Relaxed point defects in Ni2Pt3 (P-1)

Each is one defect in a periodic cell, named by the atoms that it adds and removes. Nearby atoms may have rearranged, and its site needn't be the most stable one. Unless it was free, the lattice is the bulk crystal's, which may come from another functional.

One interstitial S atom (Ni28Pt42S, net moment 37.1 μB), relaxed in r2SCAN with the lattice free:
71
Lattice="-7.119 1.9976 6.4589 -3.1892 9.2635 0.0236 -7.6576 -6.6503 -6.3881" pbc="T T T"
Pt -8.159 -3.858 -5.37
Ni -9.686 -0.37 -4.738
Pt -7.249 -1.507 -4.007
Pt -11.291 3.007 -4.026
S -6.207 -3.631 -3.856
Ni -9.772 -2.764 -3.458
Ni -8.977 1.839 -3.524
Ni -6.543 0.76 -2.852
Ni -12.046 -3.906 -2.845
Ni -11.268 0.698 -2.819
Ni -7.733 -4.077 -2.656
Pt -13.682 -0.505 -2.281
Pt -8.997 -0.493 -2.286
Pt -4.215 -0.373 -2.302
Pt -13.081 4.051 -2.31
Pt -8.257 4.163 -2.329
Ni -11.289 -1.687 -1.57
Ni -10.546 2.907 -1.563
Ni -5.84 2.972 -1.616
Ni -5.094 7.591 -1.569
Ni -6.593 -1.617 -1.513
Ni -15.261 2.88 -1.546
Pt -8.156 1.816 -1.053
Pt -13.611 -2.878 -1.046
Pt -9.015 -2.82 -0.953
Pt -12.852 1.766 -0.973
Pt -3.466 1.844 -1.007
Pt -7.437 6.472 -0.989
Pt -5.843 0.622 -0.359
Pt -1.181 0.562 -0.385
Pt -5.128 5.213 -0.365
Pt -15.226 0.58 -0.301
Pt -10.513 0.598 -0.313
Pt -14.499 5.148 -0.336
Pt -9.815 5.244 -0.31
Pt -12.818 -0.612 0.361
Pt -8.144 -0.562 0.402
Pt -3.493 -0.573 0.385
Pt -16.814 3.929 0.407
Pt -12.113 4.02 0.397
Pt -7.434 4.056 0.371
Pt -2.749 4.063 0.396
Pt -4.395 7.435 1.046
Pt -10.476 -1.802 1.1
Pt -14.482 2.8 1.143
Pt -9.782 2.845 1.069
Pt -5.117 2.849 1.06
Pt -9.039 7.464 1.067
Ni -15.999 6.039 1.495
Ni -7.388 1.724 1.607
Ni -2.803 1.671 1.606
Ni -12.074 1.731 1.677
Ni -11.361 6.294 1.661
Ni -6.716 6.307 1.653
Pt -5.043 0.479 2.345
Pt -9.555 0.551 2.404
Pt -13.615 5.096 2.391
Pt -8.974 5.121 2.367
Pt -4.315 5.116 2.352
Ni -11.74 -0.462 2.9
Ni -11.358 3.914 2.915
Ni -6.72 3.889 2.874
Ni -10.596 8.501 2.909
Ni -6.008 8.473 2.918
Ni -8.987 2.798 3.572
Ni -12.911 7.384 3.596
Ni -8.285 7.379 3.577
Pt -6.778 1.506 4.08
Pt -10.691 6.143 4.122
Ni -8.278 4.964 4.835
Pt -9.892 8.396 5.385
